Relaxed surfaces of RuGe (P213)

Miller indices refer to the conventional cell with roughly a = 4.8 Å. A slab's termination, or an adsorbate's site, needn't be the most stable one. Unless it was free, the lattice is the bulk crystal's, which may come from another functional.

A (110) slab (12 Ge and 12 Ru atoms), relaxed in RPBE:
24
Lattice="4.9204 0 0 0 6.9586 0 0 0 24.3178" pbc="T T F"
Ge 1.73 1.603 7.233
Ge 0.692 5.786 7.8
Ru 4.271 0.923 7.933
Ru 3.111 5.341 8.696
Ru 0.738 3.483 8.808
Ge 3.265 2.923 9.257
Ru 1.832 0.854 9.634
Ge 4.136 0.066 10.205
Ge 1.631 5.213 10.652
Ge 0.798 2.404 11.279
Ru 4.226 4.369 11.287
Ru 3.094 1.748 12.125
Ru 0.634 6.95 12.193
Ru 1.766 4.329 13.031
Ge 3.258 6.294 13.039
Ge 4.092 3.485 13.666
Ge 1.675 1.673 14.113
Ru 4.292 0.886 14.683
Ge 0.805 5.775 15.06
Ru 3.198 5.215 15.51
Ru 0.651 3.358 15.622
Ru 1.811 0.817 16.385
Ge 3.152 2.912 16.518
Ge 4.191 0.136 17.085

A (110) slab with H added as an adsorbate (24 Ge, 1 H and 24 Ru atoms), relaxed in RPBE with the first 32 atoms held:
49
Lattice="4.9204 6.9586 0 -4.9204 6.9586 0 0 0 24.3178" pbc="T T F"
Ge -3.19 8.562 5.983
Ge 1.73 8.562 5.983
Ge 0.692 5.786 6.55
Ge 0.692 12.745 6.55
Ru -0.649 0.923 6.683
Ru -0.649 7.882 6.683
Ru -1.81 5.341 7.446
Ru 3.111 5.341 7.446
Ru 0.738 3.483 7.558
Ru 0.738 10.442 7.558
Ge -1.656 2.923 8.007
Ge -1.656 9.882 8.007
Ru -3.089 7.812 8.384
Ru 1.832 7.812 8.384
Ge -0.785 7.025 8.955
Ge 4.136 7.025 8.955
Ge -3.289 5.213 9.402
Ge 1.631 5.213 9.402
Ge 0.798 2.404 10.029
Ru -0.694 4.369 10.037
Ge 0.798 9.363 10.029
Ru -0.694 11.328 10.037
Ru -4.287 6.95 10.943
Ru 0.634 6.95 10.943
Ru -1.827 8.706 10.875
Ru 3.094 8.706 10.875
Ru 1.766 4.329 11.781
Ge -1.662 6.294 11.789
Ge 3.258 6.294 11.789
Ru 1.766 11.288 11.781
Ge -0.829 3.485 12.416
Ge -0.829 10.443 12.416
Ge 1.661 8.646 12.864
Ge -3.208 8.666 12.893
Ru -0.579 0.908 13.438
Ru -0.617 7.797 13.442
Ge 0.746 12.717 13.725
Ge 0.758 5.807 13.947
Ru -1.822 5.22 14.223
Ru 3.159 5.315 14.269
Ru 0.618 3.391 14.388
Ru 0.56 10.298 14.405
Ru -2.988 7.759 15.158
Ru 1.94 7.847 15.15
Ge -1.76 2.996 15.286
Ge -1.912 10.073 15.349
H -2.355 6.172 15.685
Ge 4.297 7.153 15.847
Ge -0.449 7.983 15.951

A (110) slab with H added as an adsorbate (24 Ge, 1 H and 24 Ru atoms), relaxed in RPBE with the first 32 atoms held:
49
Lattice="4.9204 6.9586 0 -4.9204 6.9586 0 0 0 24.3178" pbc="T T F"
Ge -3.19 8.562 5.983
Ge 1.73 8.562 5.983
Ge 0.692 5.786 6.55
Ge 0.692 12.745 6.55
Ru -0.649 0.923 6.683
Ru -0.649 7.882 6.683
Ru -1.81 5.341 7.446
Ru 3.111 5.341 7.446
Ru 0.738 3.483 7.558
Ru 0.738 10.442 7.558
Ge -1.656 2.923 8.007
Ge -1.656 9.882 8.007
Ru -3.089 7.812 8.384
Ru 1.832 7.812 8.384
Ge -0.785 7.025 8.955
Ge 4.136 7.025 8.955
Ge -3.289 5.213 9.402
Ge 1.631 5.213 9.402
Ge 0.798 2.404 10.029
Ru -0.694 4.369 10.037
Ge 0.798 9.363 10.029
Ru -0.694 11.328 10.037
Ru -4.287 6.95 10.943
Ru 0.634 6.95 10.943
Ru -1.827 8.706 10.875
Ru 3.094 8.706 10.875
Ru 1.766 4.329 11.781
Ge -1.662 6.294 11.789
Ge 3.258 6.294 11.789
Ru 1.766 11.288 11.781
Ge -0.829 3.485 12.416
Ge -0.829 10.443 12.416
Ge -3.268 8.619 12.856
Ge 1.674 8.606 12.859
Ru -0.637 7.828 13.441
Ru 4.279 7.809 13.449
Ge 0.814 5.76 13.814
Ge 0.8 12.72 13.805
Ru -1.729 5.214 14.267
Ru 3.204 5.182 14.336
Ru 0.629 3.339 14.376
Ru 0.663 10.287 14.371
Ru -3.112 7.749 15.135
Ru 1.805 7.784 15.144
Ge -1.769 9.802 15.217
Ge -1.788 2.939 15.277
H 3.664 5.325 15.923
Ge -0.725 7.069 15.85
Ge 4.202 7.252 15.903

A (110) slab with H added as an adsorbate (24 Ge, 1 H and 24 Ru atoms), relaxed in RPBE with the first 32 atoms held:
49
Lattice="4.9204 6.9586 0 -4.9204 6.9586 0 0 0 24.3178" pbc="T T F"
Ge -3.19 8.562 5.983
Ge 1.73 8.562 5.983
Ge 0.692 5.786 6.55
Ge 0.692 12.745 6.55
Ru -0.649 0.923 6.683
Ru -0.649 7.882 6.683
Ru -1.81 5.341 7.446
Ru 3.111 5.341 7.446
Ru 0.738 3.483 7.558
Ru 0.738 10.442 7.558
Ge -1.656 2.923 8.007
Ge -1.656 9.882 8.007
Ru -3.089 7.812 8.384
Ru 1.832 7.812 8.384
Ge -0.785 7.025 8.955
Ge 4.136 7.025 8.955
Ge -3.289 5.213 9.402
Ge 1.631 5.213 9.402
Ge 0.798 2.404 10.029
Ru -0.694 4.369 10.037
Ge 0.798 9.363 10.029
Ru -0.694 11.328 10.037
Ru -4.287 6.95 10.943
Ru 0.634 6.95 10.943
Ru -1.827 8.706 10.875
Ru 3.094 8.706 10.875
Ru 1.766 4.329 11.781
Ge -1.662 6.294 11.789
Ge 3.258 6.294 11.789
Ru 1.766 11.288 11.781
Ge -0.829 3.485 12.416
Ge -0.829 10.443 12.416
Ge -3.247 8.622 12.857
Ge 1.665 8.623 12.858
Ru -0.633 7.826 13.449
Ru 4.279 7.842 13.447
Ge 0.817 5.773 13.8
Ge 0.81 12.739 13.81
Ru -1.719 5.168 14.255
Ru 3.207 5.206 14.26
Ru 0.674 3.351 14.372
Ru 0.664 10.314 14.361
Ru -3.144 7.806 15.149
Ru 1.84 7.773 15.159
Ge -1.745 2.882 15.264
Ge -1.747 9.87 15.261
Ge -0.874 6.979 15.805
Ge 4.185 7.067 15.861
H 0.737 7.302 16.527

A (110) slab with S added as an adsorbate (24 Ge, 24 Ru and 1 S atoms), relaxed in RPBE with the first 32 atoms held:
49
Lattice="4.9204 6.9586 0 -4.9204 6.9586 0 0 0 24.3178" pbc="T T F"
Ge -3.19 8.562 5.983
Ge 1.73 8.562 5.983
Ge 0.692 5.786 6.55
Ge 0.692 12.745 6.55
Ru -0.649 0.923 6.683
Ru -0.649 7.882 6.683
Ru -1.81 5.341 7.446
Ru 3.111 5.341 7.446
Ru 0.738 3.483 7.558
Ru 0.738 10.442 7.558
Ge -1.656 2.923 8.007
Ge -1.656 9.882 8.007
Ru -3.089 7.812 8.384
Ru 1.832 7.812 8.384
Ge -0.785 7.025 8.955
Ge 4.136 7.025 8.955
Ge -3.289 5.213 9.402
Ge 1.631 5.213 9.402
Ge 0.798 2.404 10.029
Ru -0.694 4.369 10.037
Ge 0.798 9.363 10.029
Ru -0.694 11.328 10.037
Ru -4.287 6.95 10.943
Ru 0.634 6.95 10.943
Ru -1.827 8.706 10.875
Ru 3.094 8.706 10.875
Ru 1.766 4.329 11.781
Ge -1.662 6.294 11.789
Ge 3.258 6.294 11.789
Ru 1.766 11.288 11.781
Ge -0.829 3.485 12.416
Ge -0.829 10.443 12.416
Ge 1.631 8.658 12.845
Ge -3.221 8.678 12.866
Ru -0.577 0.9 13.427
Ru -0.644 7.791 13.471
Ge 0.763 12.704 13.684
Ge 0.793 5.805 13.873
Ru 3.187 5.278 14.282
Ru 0.613 3.388 14.38
Ru -1.819 5.298 14.381
Ru 0.565 10.301 14.417
Ru 1.973 7.838 15.116
Ge -1.728 2.951 15.216
Ru -3.112 7.763 15.169
Ge -1.953 10.06 15.398
Ge 4.276 7.08 15.822
Ge -0.346 8.032 15.955
S -1.884 6.274 16.454

A (110) slab with S added as an adsorbate (24 Ge, 24 Ru and 1 S atoms), relaxed in RPBE with the first 32 atoms held:
49
Lattice="4.9204 6.9586 0 -4.9204 6.9586 0 0 0 24.3178" pbc="T T F"
Ge -3.19 8.562 5.983
Ge 1.73 8.562 5.983
Ge 0.692 5.786 6.55
Ge 0.692 12.745 6.55
Ru -0.649 0.923 6.683
Ru -0.649 7.882 6.683
Ru -1.81 5.341 7.446
Ru 3.111 5.341 7.446
Ru 0.738 3.483 7.558
Ru 0.738 10.442 7.558
Ge -1.656 2.923 8.007
Ge -1.656 9.882 8.007
Ru -3.089 7.812 8.384
Ru 1.832 7.812 8.384
Ge -0.785 7.025 8.955
Ge 4.136 7.025 8.955
Ge -3.289 5.213 9.402
Ge 1.631 5.213 9.402
Ge 0.798 2.404 10.029
Ru -0.694 4.369 10.037
Ge 0.798 9.363 10.029
Ru -0.694 11.328 10.037
Ru -4.287 6.95 10.943
Ru 0.634 6.95 10.943
Ru -1.827 8.706 10.875
Ru 3.094 8.706 10.875
Ru 1.766 4.329 11.781
Ge -1.662 6.294 11.789
Ge 3.258 6.294 11.789
Ru 1.766 11.288 11.781
Ge -0.829 3.485 12.416
Ge -0.829 10.443 12.416
Ge 1.664 8.604 12.848
Ge -3.238 8.642 12.874
Ru -0.653 7.819 13.456
Ru 4.303 7.823 13.456
Ge 0.799 5.726 13.795
Ge 0.81 12.726 13.795
Ru -1.75 5.194 14.298
Ru 3.188 5.19 14.268
Ru 0.665 10.304 14.332
Ru 0.625 3.293 14.439
Ru 1.783 7.759 15.121
Ru -3.113 7.802 15.204
Ge -1.631 9.835 15.232
Ge -1.849 2.916 15.3
Ge -0.747 6.963 15.84
Ge 4.091 7.069 15.865
S 0.526 2.26 16.548

A (110) slab (24 Ge and 24 Ru atoms), relaxed in RPBE with the first 32 atoms held:
48
Lattice="4.9204 6.9586 0 -4.9204 6.9586 0 0 0 24.3178" pbc="T T F"
Ge -3.19 8.562 5.983
Ge 1.73 8.562 5.983
Ge 0.692 5.786 6.55
Ge 0.692 12.745 6.55
Ru -0.649 0.923 6.683
Ru -0.649 7.882 6.683
Ru -1.81 5.341 7.446
Ru 3.111 5.341 7.446
Ru 0.738 3.483 7.558
Ru 0.738 10.442 7.558
Ge -1.656 2.923 8.007
Ge -1.656 9.882 8.007
Ru -3.089 7.812 8.384
Ru 1.832 7.812 8.384
Ge -0.785 7.025 8.955
Ge 4.136 7.025 8.955
Ge -3.289 5.213 9.402
Ge 1.631 5.213 9.402
Ge 0.798 2.404 10.029
Ru -0.694 4.369 10.037
Ge 0.798 9.363 10.029
Ru -0.694 11.328 10.037
Ru -4.287 6.95 10.943
Ru 0.634 6.95 10.943
Ru -1.827 8.706 10.875
Ru 3.094 8.706 10.875
Ru 1.766 4.329 11.781
Ge -1.662 6.294 11.789
Ge 3.258 6.294 11.789
Ru 1.766 11.288 11.781
Ge -0.829 3.485 12.416
Ge -0.829 10.443 12.416
Ge -3.244 8.633 12.864
Ge 1.676 8.63 12.862
Ru -0.629 7.844 13.434
Ru 4.292 7.845 13.434
Ge 0.804 5.775 13.814
Ge 0.804 12.733 13.812
Ru -1.722 5.213 14.257
Ru 3.198 5.212 14.256
Ru 0.651 3.358 14.372
Ru 0.652 10.315 14.373
Ru -3.11 7.775 15.137
Ru 1.81 7.775 15.135
Ge -1.762 2.909 15.264
Ge -1.767 9.87 15.265
Ge -0.735 7.095 15.837
Ge 4.189 7.093 15.835
